Relaxed structures from a DFT study of Mg on Ga's site at the As core of the Lomer edge dislocation in GaAs (F-43m)

They can include metastable forms and reference structures, such as a clean host or a free molecule. Learned potentials proposed many of the starting structures, and made any amorphous part.

The defect in the dipole's cell (As280Ga279Mg, charge +1), relaxed in r2SCAN:
560
Lattice="19.9079 -20.1493 -2.0116 19.9108 20.1493 1.9971 0 0 16.0337" pbc="T T T"
Ga 19.956 -17.999 -0.011
As 22.052 -16.565 -0.014
As 18.101 -16.477 -0.001
Ga 24.444 -12.29 -0.014
Ga 20.456 -12.247 -0.012
Ga 16.556 -12.139 -0.011
Ga 12.635 -11.975 -0.009
As 26.518 -10.893 -0.012
As 18.542 -10.752 -0.012
As 22.468 -10.813 -0.013
As 10.616 -10.667 -0.004
As 14.643 -10.672 -0.011
Ga 8.618 -6.671 0
Ga 12.604 -6.672 -0.009
Ga 16.515 -6.563 -0.011
Ga 20.389 -6.479 -0.011
Ga 24.399 -6.469 -0.011
Ga 28.487 -6.381 -0.011
Ga 32.575 -6.385 -0.011
As 10.612 -5.366 -0.004
As 6.71 -5.225 -0.001
As 14.515 -5.226 -0.007
As 18.372 -5.038 -0.009
As 22.335 -5.028 -0.01
As 26.373 -4.976 -0.011
As 34.674 -4.975 -0.012
As 30.529 -4.861 -0.012
Ga 9.396 -1.247 -0.007
Ga 11.829 -1.249 -0.001
Ga 5.55 -0.826 -0.003
Ga 15.682 -0.828 -0.006
Ga 1.546 -0.741 -0.002
Ga 19.702 -0.744 -0.007
Ga 23.743 -0.696 -0.008
Mg 33.342 -0.661 -0.012
Ga 37.327 -0.658 -0.016
Ga 27.858 -0.611 -0.011
Ga 32.251 2.678 1.938
As 19.538 -19.401 1.989
Ga 18.308 -15.08 2.001
Ga 22.266 -15.144 1.991
As 20.343 -13.663 1.995
As 24.354 -13.745 1.99
As 16.477 -13.514 1.993
Ga 18.548 -9.361 1.992
Ga 22.473 -9.369 1.992
Ga 26.511 -9.401 1.991
Ga 10.614 -9.326 2
Ga 14.639 -9.328 1.993
As 8.601 -8.012 2.004
As 12.628 -8.013 1.996
As 16.591 -7.931 1.994
As 20.486 -7.901 1.993
As 24.478 -7.931 1.993
As 28.515 -7.886 1.992
Ga 10.608 -4.035 2
Ga 6.828 -3.864 2.005
Ga 14.393 -3.865 1.995
Ga 18.175 -3.628 1.995
Ga 22.15 -3.597 1.994
Ga 26.249 -3.514 1.992
Ga 34.767 -3.539 2.022
Ga 30.57 -3.396 2.027
As 8.782 -2.521 1.994
As 12.44 -2.523 2.006
As 5.103 -2.216 2
As 16.121 -2.217 1.999
As 20.061 -2.148 1.997
As 24.074 -2.117 1.995
As 36.954 -2.111 1.978
As 28.25 -2.028 1.993
Ga 8.188 1.901 1.997
Ga 13.041 1.9 2.003
Ga 4.059 2.094 2
Ga 17.176 2.091 2.001
Ga 21.195 2.143 1.999
Ga 25.136 2.205 1.995
Ga 35.969 2.242 1.98
Ga 28.789 2.704 2.004
As 10.617 3.094 2
As 6.246 3.457 1.996
As 14.989 3.452 2.004
As 19.098 3.576 2.003
As 23.072 3.637 2.001
As 26.763 3.948 2.002
As 34.281 3.933 1.987
As 30.531 4.294 2.002
Ga 8.606 7.71 1.999
Ga 12.631 7.709 2.001
Ga 16.7 7.855 2.003
Ga 20.692 7.893 2.003
Ga 24.586 8.012 2
Ga 28.506 8.177 1.996
As 10.618 9.232 2
As 14.626 9.254 2.001
As 18.679 9.326 2.002
As 22.599 9.396 2.001
As 26.498 9.478 2
Ga 24.62 13.588 2
Ga 16.738 13.682 2
Ga 20.746 13.674 2
As 18.8 15.123 1.998
As 22.763 15.112 1.997
As 32.769 -2.087 2.051
Ga 19.94 -18.006 3.994
As 22.039 -16.57 3.993
As 18.067 -16.508 3.994
Ga 24.442 -12.291 3.995
Ga 20.455 -12.247 3.999
Ga 16.553 -12.14 3.996
Ga 12.636 -11.971 4.003
As 26.517 -10.894 3.996
As 18.541 -10.753 3.997
As 22.467 -10.813 3.997
As 10.616 -10.665 4.005
As 14.643 -10.669 3.999
Ga 8.618 -6.671 4.008
Ga 12.604 -6.671 3.999
Ga 16.515 -6.562 3.997
Ga 20.388 -6.479 3.997
Ga 24.396 -6.469 3.996
Ga 28.471 -6.4 4.006
Ga 32.576 -6.399 4.005
As 10.613 -5.365 4.004
As 6.711 -5.224 4.007
As 14.514 -5.225 4.001
As 18.372 -5.037 3.999
As 22.333 -5.028 3.999
As 26.37 -4.977 3.996
As 34.692 -5.007 4.012
As 30.512 -4.895 4.013
Ga 9.392 -1.246 4.001
Ga 11.827 -1.248 4.007
Ga 5.539 -0.827 4.005
Ga 15.682 -0.828 4.003
Ga 1.52 -0.742 4.003
Ga 19.703 -0.745 4.001
Ga 23.745 -0.699 3.999
Ga 33.186 -0.667 3.999
Ga 37.292 -0.696 3.981
Ga 27.84 -0.623 3.99
As 7.74 0.517 3.999
As 13.485 0.515 4.008
As 3.665 0.691 4.001
As 17.561 0.688 4.005
As 21.596 0.744 4.003
As 25.635 0.82 4
As 35.408 0.828 3.974
As 29.296 1.349 3.994
As 31.784 1.352 3.978
Ga 10.617 4.624 4.004
Ga 6.409 4.902 4.002
Ga 14.824 4.899 4.007
Ga 18.879 5 4.007
Ga 22.85 5.05 4.005
Ga 26.675 5.314 4.005
Ga 34.371 5.304 3.986
Ga 30.527 5.589 4.002
As 8.585 6.202 4.003
As 12.649 6.201 4.005
As 16.79 6.398 4.007
As 20.811 6.47 4.007
As 24.66 6.639 4.007
As 28.515 6.848 4.003
As 32.539 6.848 3.997
Ga 10.619 10.738 4.005
Ga 14.634 10.746 4.006
Ga 18.671 10.775 4.005
Ga 22.591 10.79 4.006
Ga 26.499 10.823 4.004
As 16.667 12.212 4.003
As 20.653 12.248 4.003
As 24.548 12.219 4.004
As 12.627 12.261 4.004
Ga 22.957 16.524 4.002
Ga 18.973 16.562 3.999
As 21.073 18.003 3.996
As 19.538 -19.402 6.001
Ga 18.291 -15.099 6
Ga 22.259 -15.148 5.998
As 20.331 -13.674 5.998
As 24.349 -13.749 5.997
As 16.478 -13.513 6.001
Ga 18.546 -9.361 6
Ga 22.473 -9.367 5.999
Ga 26.507 -9.408 6.003
Ga 10.614 -9.323 6.008
Ga 14.64 -9.325 6.002
As 8.601 -8.011 6.012
As 12.628 -8.011 6.004
As 16.592 -7.928 6.002
As 20.485 -7.901 6.001
As 24.478 -7.931 6
As 28.51 -7.897 6.006
Ga 10.608 -4.035 6.008
Ga 6.828 -3.864 6.013
Ga 14.392 -3.865 6.004
Ga 18.175 -3.628 6.003
Ga 22.148 -3.598 6.003
Ga 26.239 -3.523 6.001
Ga 34.816 -3.531 6.001
Ga 30.533 -3.382 6.003
As 8.781 -2.521 6.003
As 12.439 -2.523 6.014
As 5.102 -2.216 6.009
As 16.121 -2.217 6.007
As 20.061 -2.148 6.006
As 24.072 -2.117 6.004
As 36.973 -2.115 5.994
As 28.236 -2.025 6
As 32.817 -2.032 6.021
Ga 8.182 1.9 6.005
Ga 13.04 1.899 6.011
Ga 4.049 2.092 6.006
Ga 17.178 2.09 6.009
Ga 21.197 2.142 6.007
Ga 25.139 2.203 6.005
Ga 35.914 2.198 5.982
Ga 28.8 2.681 5.998
Ga 32.264 2.679 5.988
As 10.615 3.093 6.008
As 6.239 3.455 6.004
As 14.99 3.451 6.012
As 19.1 3.575 6.011
As 23.075 3.635 6.009
As 26.776 3.936 6.005
As 34.283 3.939 5.996
As 30.531 4.282 6.001
Ga 8.604 7.708 6.008
Ga 12.63 7.707 6.01
Ga 16.701 7.853 6.011
Ga 20.692 7.892 6.011
Ga 24.585 8.013 6.011
Ga 28.506 8.179 6.006
As 10.617 9.229 6.008
As 14.626 9.251 6.009
As 18.68 9.326 6.01
As 22.599 9.397 6.01
As 26.498 9.479 6.009
Ga 24.621 13.588 6.008
Ga 16.755 13.662 6.016
Ga 20.749 13.673 6.007
As 18.804 15.122 6.004
As 22.765 15.112 6.006
Ga 19.94 -18.006 8.008
As 22.039 -16.57 8.002
As 18.067 -16.508 8.006
Ga 24.439 -12.295 8.001
Ga 20.455 -12.247 7.998
Ga 16.553 -12.14 8.006
Ga 12.636 -11.971 8.008
As 26.514 -10.9 8.003
As 18.54 -10.753 8.004
As 22.466 -10.814 8.001
As 10.616 -10.665 8.011
As 14.643 -10.669 8.005
Ga 8.618 -6.671 8.017
Ga 12.604 -6.671 8.008
Ga 16.515 -6.562 8.006
Ga 20.388 -6.479 8.005
Ga 24.395 -6.472 8.005
Ga 28.474 -6.394 8.005
Ga 32.579 -6.395 8.006
As 10.612 -5.365 8.013
As 6.71 -5.224 8.016
As 14.514 -5.225 8.01
As 18.372 -5.037 8.008
As 22.333 -5.028 8.007
As 26.369 -4.978 8.006
As 34.686 -4.987 8.005
As 30.524 -4.873 8.006
Ga 9.392 -1.246 8.01
Ga 11.827 -1.247 8.016
Ga 5.538 -0.827 8.014
Ga 15.682 -0.828 8.011
Ga 1.521 -0.744 8.014
Ga 19.703 -0.745 8.01
Ga 23.744 -0.7 8.009
Ga 37.302 -0.701 8.001
Ga 27.839 -0.626 8.007
Ga 33.22 -0.627 8.005
As 7.739 0.517 8.008
As 13.485 0.515 8.017
As 3.663 0.69 8.011
As 17.562 0.688 8.014
As 21.597 0.744 8.012
As 25.636 0.818 8.011
As 35.417 0.824 8
As 29.29 1.349 8.007
As 31.777 1.354 8.004
Ga 10.615 4.622 8.012
Ga 6.406 4.9 8.009
Ga 14.824 4.897 8.015
Ga 18.881 4.998 8.015
Ga 22.852 5.049 8.013
Ga 26.683 5.307 8.009
Ga 34.375 5.306 8.002
Ga 30.53 5.578 8.006
As 8.583 6.199 8.011
As 12.649 6.198 8.013
As 16.791 6.396 8.015
As 20.813 6.468 8.014
As 24.666 6.634 8.012
As 28.52 6.843 8.008
As 32.538 6.844 8.002
Ga 10.617 10.731 8.015
Ga 14.636 10.739 8.016
Ga 18.676 10.767 8.017
Ga 22.591 10.791 8.014
Ga 26.498 10.825 8.012
As 16.673 12.201 8.018
As 20.653 12.248 8.012
As 24.547 12.221 8.012
As 12.628 12.252 8.017
Ga 22.959 16.523 8.01
Ga 18.988 16.553 8.008
As 21.074 18.003 8.006
As 19.538 -19.401 10.013
Ga 18.308 -15.08 9.999
Ga 22.265 -15.145 10.006
As 20.342 -13.663 10.001
As 24.353 -13.746 10.006
As 16.476 -13.514 10.009
Ga 18.548 -9.361 10.008
Ga 22.472 -9.37 10.007
Ga 26.506 -9.409 10.005
Ga 10.614 -9.326 10.017
Ga 14.639 -9.328 10.011
As 8.601 -8.013 10.02
As 12.628 -8.013 10.013
As 16.591 -7.931 10.01
As 20.486 -7.901 10.009
As 24.477 -7.932 10.009
As 28.51 -7.897 10.004
Ga 10.608 -4.035 10.017
Ga 6.828 -3.864 10.022
Ga 14.392 -3.865 10.013
Ga 18.175 -3.628 10.012
Ga 22.148 -3.598 10.012
Ga 26.239 -3.523 10.012
Ga 34.816 -3.531 10.008
Ga 30.534 -3.381 10.009
As 8.782 -2.521 10.012
As 12.439 -2.522 10.022
As 5.102 -2.216 10.018
As 16.121 -2.217 10.016
As 20.061 -2.148 10.015
As 24.072 -2.117 10.014
As 36.973 -2.115 10.01
As 28.236 -2.025 10.014
As 32.818 -2.031 9.991
Ga 8.182 1.9 10.014
Ga 13.041 1.899 10.02
Ga 4.049 2.092 10.016
Ga 17.178 2.09 10.018
Ga 21.198 2.142 10.017
Ga 25.139 2.203 10.016
Ga 35.914 2.198 10.018
Ga 28.8 2.681 10.016
Ga 32.264 2.678 10.022
As 10.615 3.093 10.017
As 6.239 3.455 10.012
As 14.99 3.451 10.021
As 19.1 3.575 10.02
As 23.075 3.636 10.018
As 26.776 3.937 10.013
As 34.283 3.939 10.008
As 30.532 4.282 10.011
Ga 8.603 7.705 10.015
Ga 12.63 7.704 10.018
Ga 16.703 7.85 10.019
Ga 20.696 7.888 10.019
Ga 24.586 8.013 10.014
Ga 28.506 8.179 10.009
As 10.616 9.224 10.017
As 14.627 9.246 10.018
As 18.684 9.319 10.019
As 22.599 9.397 10.017
As 26.498 9.479 10.014
Ga 24.621 13.588 10.017
Ga 16.752 13.669 10.017
Ga 20.75 13.671 10.017
As 18.805 15.121 10.015
As 22.764 15.112 10.014
Ga 19.955 -17.999 12.014
As 22.051 -16.565 12.01
As 18.101 -16.477 12
Ga 24.443 -12.291 12.011
Ga 20.456 -12.247 12.01
Ga 16.556 -12.139 12.013
Ga 12.635 -11.975 12.02
As 26.518 -10.894 12.013
As 18.542 -10.752 12.012
As 22.468 -10.813 12.011
As 10.616 -10.667 12.021
As 14.643 -10.672 12.014
Ga 8.619 -6.672 12.025
Ga 12.604 -6.672 12.017
Ga 16.515 -6.564 12.014
Ga 20.388 -6.479 12.014
Ga 24.396 -6.47 12.014
Ga 28.471 -6.401 12.004
Ga 32.576 -6.399 12.006
As 10.613 -5.366 12.021
As 6.711 -5.225 12.024
As 14.514 -5.226 12.018
As 18.372 -5.038 12.016
As 22.333 -5.028 12.016
As 26.369 -4.978 12.016
As 34.692 -5.008 11.997
As 30.512 -4.896 11.998
Ga 9.392 -1.246 12.018
Ga 11.827 -1.248 12.024
Ga 5.539 -0.827 12.023
Ga 15.682 -0.828 12.02
Ga 1.521 -0.742 12.026
Ga 19.703 -0.745 12.019
Ga 23.745 -0.699 12.02
Ga 33.187 -0.663 12.011
Ga 37.293 -0.696 12.022
Ga 27.841 -0.623 12.025
As 7.74 0.517 12.017
As 13.485 0.515 12.026
As 3.665 0.691 12.02
As 17.561 0.688 12.023
As 21.597 0.744 12.021
As 25.636 0.82 12.021
As 35.409 0.829 12.027
As 29.295 1.35 12.02
As 31.784 1.353 12.033
Ga 10.617 4.623 12.021
Ga 6.408 4.901 12.018
Ga 14.824 4.897 12.024
Ga 18.88 4.999 12.024
Ga 22.851 5.05 12.023
Ga 26.675 5.315 12.013
Ga 34.371 5.305 12.017
Ga 30.527 5.59 12.009
As 8.585 6.2 12.02
As 12.649 6.198 12.023
As 16.791 6.396 12.025
As 20.812 6.468 12.025
As 24.661 6.639 12.018
As 28.514 6.849 12.013
As 32.539 6.849 12.008
Ga 10.617 10.731 12.019
Ga 14.637 10.739 12.02
Ga 18.677 10.767 12.02
Ga 22.593 10.789 12.022
Ga 26.5 10.822 12.02
As 16.673 12.2 12.016
As 20.654 12.247 12.021
As 24.548 12.219 12.02
As 12.628 12.252 12.017
Ga 22.959 16.524 12.019
Ga 18.988 16.553 12.021
As 21.074 18.003 12.017
As 19.577 -19.397 14.018
Ga 18.307 -15.081 14.017
Ga 22.268 -15.144 14.015
As 20.343 -13.664 14.015
As 24.356 -13.744 14.015
As 16.48 -13.511 14.018
Ga 18.548 -9.361 14.017
Ga 22.473 -9.369 14.016
Ga 26.512 -9.401 14.018
Ga 10.614 -9.326 14.025
Ga 14.639 -9.329 14.018
As 8.601 -8.013 14.029
As 12.628 -8.014 14.021
As 16.591 -7.931 14.019
As 20.486 -7.901 14.018
As 24.478 -7.931 14.018
As 28.515 -7.886 14.019
Ga 10.608 -4.036 14.025
Ga 6.828 -3.864 14.03
Ga 14.393 -3.866 14.021
Ga 18.175 -3.628 14.02
Ga 22.15 -3.597 14.02
Ga 26.248 -3.515 14.021
Ga 34.768 -3.539 13.986
Ga 30.572 -3.396 13.983
As 8.782 -2.521 14.02
As 12.44 -2.524 14.03
As 5.103 -2.216 14.027
As 16.121 -2.217 14.024
As 20.061 -2.148 14.023
As 24.074 -2.117 14.023
As 32.771 -2.087 13.959
As 36.955 -2.111 14.025
As 28.251 -2.03 14.02
Ga 8.188 1.901 14.022
Ga 13.041 1.899 14.028
Ga 4.058 2.094 14.023
Ga 17.177 2.09 14.026
Ga 21.195 2.143 14.025
Ga 25.137 2.205 14.027
Ga 35.969 2.243 14.019
Ga 28.79 2.704 14.011
As 10.617 3.093 14.025
As 6.246 3.457 14.021
As 14.989 3.452 14.03
As 19.098 3.576 14.029
As 23.073 3.636 14.027
As 26.765 3.948 14.016
As 34.281 3.934 14.016
As 30.53 4.296 14.009
Ga 8.605 7.708 14.024
Ga 12.631 7.707 14.026
Ga 16.701 7.854 14.028
Ga 20.692 7.893 14.028
Ga 24.586 8.012 14.025
Ga 28.507 8.177 14.02
As 10.617 9.229 14.026
As 14.626 9.251 14.027
As 18.68 9.326 14.028
As 22.599 9.396 14.026
As 26.499 9.478 14.024
Ga 24.622 13.587 14.025
Ga 16.756 13.661 14.017
Ga 20.75 13.672 14.026
As 18.805 15.122 14.025
As 22.766 15.111 14.023
Ga 32.251 2.681 14.073
As 7.747 0.518 16.025
As 13.485 0.515 16.034
As 3.681 0.693 16.028
As 17.561 0.688 16.031
As 21.594 0.744 16.029
As 25.634 0.818 16.027
As 35.514 0.919 16.016
As 31.72 1.314 16.022
As 29.265 1.391 16.024
Ga 10.617 4.624 16.029
Ga 6.411 4.902 16.026
Ga 14.824 4.899 16.033
Ga 18.879 5 16.032
Ga 22.849 5.051 16.03
Ga 26.679 5.312 16.026
Ga 34.379 5.304 16.018
Ga 30.525 5.579 16.023
As 8.586 6.202 16.029
As 12.649 6.201 16.031
As 16.79 6.398 16.033
As 20.811 6.47 16.033
As 24.662 6.637 16.029
As 28.517 6.847 16.025
As 32.538 6.841 16.02
Ga 10.619 10.738 16.029
Ga 14.634 10.746 16.03
Ga 18.671 10.775 16.032
Ga 22.591 10.79 16.031
Ga 26.499 10.822 16.029
As 16.667 12.212 16.031
As 20.653 12.248 16.03
As 24.547 12.219 16.029
As 12.627 12.261 16.03
Ga 22.957 16.524 16.027
Ga 18.974 16.561 16.03
As 21.073 18.003 16.027
